Relaxed structures: BaBe2P2

In BaBe2P2, every P atom was replaced by As or Sb. Each began in the structure of BaBe2P2, and the atoms and the lattice relaxed within its symmetry.

BaBe2P2 (I4/mmm), relaxed in PBEsol (Quantum ESPRESSO):
{"group": "I4/mmm", "cell": {"a": 3.72, "c": 12.666}, "sites": [["Ba", "2a", 0, 0, 0], ["Be", "4d", 0, 0.5, 0.25], ["P", "4e", 0, 0, 0.3478]]}

BaBe2P2 (I4/mmm), relaxed in optB88-vdW (VASP):
{"group": "I4/mmm", "cell": {"a": 3.75, "c": 12.83}, "sites": [["Ba", "2a", 0, 0, 0], ["Be", "4d", 0, 0.5, 0.25], ["P", "4e", 0, 0, 0.347]]}

BaBe2P2 (I4/mmm), relaxed in SCAN (VASP):
{"group": "I4/mmm", "cell": {"a": 3.743, "c": 12.851}, "sites": [["Ba", "2a", 0, 0, 0], ["Be", "4d", 0, 0.5, 0.25], ["P", "4e", 0, 0, 0.3461]]}

BaBe2P2 (I4/mmm), relaxed in mBEEF (VASP):
{"group": "I4/mmm", "cell": {"a": 3.739, "c": 12.902}, "sites": [["Ba", "2a", 0, 0, 0], ["Be", "4d", 0, 0.5, 0.25], ["P", "4e", 0, 0, 0.3452]]}

BaBe2P2 (I4/mmm), relaxed in r2SCANh (VASP):
{"group": "I4/mmm", "cell": {"a": 3.744, "c": 12.864}, "sites": [["Ba", "2a", 0, 0, 0], ["Be", "4d", 0, 0.5, 0.25], ["P", "4e", 0, 0, 0.3462]]}

BaBe2As2 (I4/mmm), relaxed in PBEsol (Quantum ESPRESSO):
{"group": "I4/mmm", "cell": {"a": 3.839, "c": 13.035}, "sites": [["As", "4e", 0, 0, 0.3507], ["Ba", "2a", 0, 0, 0], ["Be", "4d", 0, 0.5, 0.25]]}

BaBe2As2 (I4/mmm), relaxed in optB88-vdW (VASP):
{"group": "I4/mmm", "cell": {"a": 3.878, "c": 13.217}, "sites": [["As", "4e", 0, 0, 0.3502], ["Ba", "2a", 0, 0, 0], ["Be", "4d", 0, 0.5, 0.25]]}

BaBe2As2 (I4/mmm), relaxed in SCAN (VASP):
{"group": "I4/mmm", "cell": {"a": 3.863, "c": 13.228}, "sites": [["As", "4e", 0, 0, 0.349], ["Ba", "2a", 0, 0, 0], ["Be", "4d", 0, 0.5, 0.25]]}

BaBe2As2 (I4/mmm), relaxed in mBEEF (VASP):
{"group": "I4/mmm", "cell": {"a": 3.859, "c": 13.286}, "sites": [["As", "4e", 0, 0, 0.3479], ["Ba", "2a", 0, 0, 0], ["Be", "4d", 0, 0.5, 0.25]]}

BaBe2As2 (I4/mmm), relaxed in r2SCANh (VASP):
{"group": "I4/mmm", "cell": {"a": 3.864, "c": 13.227}, "sites": [["As", "4e", 0, 0, 0.3491], ["Ba", "2a", 0, 0, 0], ["Be", "4d", 0, 0.5, 0.25]]}

BaBe2Sb2 (I4/mmm), relaxed in PBEsol (Quantum ESPRESSO):
{"group": "I4/mmm", "cell": {"a": 4.098, "c": 14.027}, "sites": [["Ba", "2a", 0, 0, 0], ["Be", "4d", 0, 0.5, 0.25], ["Sb", "4e", 0, 0, 0.3545]]}

BaBe2Sb2 (I4/mmm), relaxed in optB88-vdW (VASP):
{"group": "I4/mmm", "cell": {"a": 4.145, "c": 14.225}, "sites": [["Ba", "2a", 0, 0, 0], ["Be", "4d", 0, 0.5, 0.25], ["Sb", "4e", 0, 0, 0.3542]]}

BaBe2Sb2 (I4/mmm), relaxed in SCAN (VASP):
{"group": "I4/mmm", "cell": {"a": 4.137, "c": 14.233}, "sites": [["Ba", "2a", 0, 0, 0], ["Be", "4d", 0, 0.5, 0.25], ["Sb", "4e", 0, 0, 0.3529]]}

BaBe2Sb2 (I4/mmm), relaxed in mBEEF (VASP):
{"group": "I4/mmm", "cell": {"a": 4.132, "c": 14.291}, "sites": [["Ba", "2a", 0, 0, 0], ["Be", "4d", 0, 0.5, 0.25], ["Sb", "4e", 0, 0, 0.3516]]}

BaBe2As2 (I4/mmm), held on the lattice of BaBe2P2, relaxed in PBEsol (Quantum ESPRESSO):
{"group": "I4/mmm", "cell": {"a": 3.721, "c": 12.66}, "sites": [["As", "4e", 0, 0, 0.353], ["Ba", "2a", 0, 0, 0], ["Be", "4d", 0, 0.5, 0.25]]}

BaBe2As2 (I4/mmm), held on the lattice of BaBe2P2, relaxed in optB88-vdW (VASP):
{"group": "I4/mmm", "cell": {"a": 3.751, "c": 12.825}, "sites": [["As", "4e", 0, 0, 0.3525], ["Ba", "2a", 0, 0, 0], ["Be", "4d", 0, 0.5, 0.25]]}

BaBe2As2 (I4/mmm), held on the lattice of BaBe2P2, relaxed in SCAN (VASP):
{"group": "I4/mmm", "cell": {"a": 3.744, "c": 12.848}, "sites": [["As", "4e", 0, 0, 0.3513], ["Ba", "2a", 0, 0, 0], ["Be", "4d", 0, 0.5, 0.25]]}

BaBe2As2 (I4/mmm), held on the lattice of BaBe2P2, relaxed in mBEEF (VASP):
{"group": "I4/mmm", "cell": {"a": 3.74, "c": 12.899}, "sites": [["As", "4e", 0, 0, 0.3505], ["Ba", "2a", 0, 0, 0], ["Be", "4d", 0, 0.5, 0.25]]}
